Relaxed crystal structures

Ti3Co2Ga3 (P63/mcm), relaxed in PBEsol:
{"group": "P6_3/mcm", "cell": {"a": 7.259, "c": 4.85}, "sites": [["Co", "4d", "1/3", "2/3", 0], ["Ti", "6g", 0.2335, 0, 0.25], ["Ga", "6g", 0.5916, 0, 0.25]]}

Hf2Ti3Ga4 (P21/c), relaxed in r2SCAN:
{"group": "P2_1/c", "cell": {"a": 6.986, "b": 6.976, "c": 6.77, "beta": 109.82}, "sites": [["Hf", "4e", 0.3105, 0.1669, 0.4333], ["Ti", "2a", 0, 0, 0], ["Ti", "4e", 0.2489, 0.6843, 0.2555], ["Ga", "4e", 0.0147, 0.1276, 0.6337], ["Ga", "4e", 0.4242, 0.5352, 0.6453]]}

Hf2Ti3Ga4 (Cmcm), relaxed in PBEsol:
{"group": "Cmcm", "cell": {"a": 13.74, "b": 8.03, "c": 5.447}, "sites": [["Hf", "8g", 0.1417, 0.8485, 0.25], ["Ti", "4c", 0, 0.2763, 0.25], ["Ti", "8e", 0.3343, 0, 0], ["Ga", "4a", 0, 0, 0], ["Ga", "4c", 0, 0.6037, 0.25], ["Ga", "8g", 0.3135, 0.6876, 0.25]]}

Ti5Ga4 (P63/mcm), relaxed in PBEsol:
{"group": "P6_3/mcm", "cell": {"a": 7.782, "c": 5.331}, "sites": [["Ti", "4d", "1/3", "2/3", 0], ["Ti", "6g", 0.287, 0, 0.25], ["Ga", "2b", 0, 0, 0], ["Ga", "6g", 0.6235, 0, 0.25]]}
